Relaxed crystal structures

CaPo (F-43m), relaxed in r2SCAN:
{"group": "F-43m", "cell": {"a": 7.249}, "sites": [["Ca", "4a", 0, 0, 0], ["Po", "4c", 0.25, 0.25, 0.25]]}
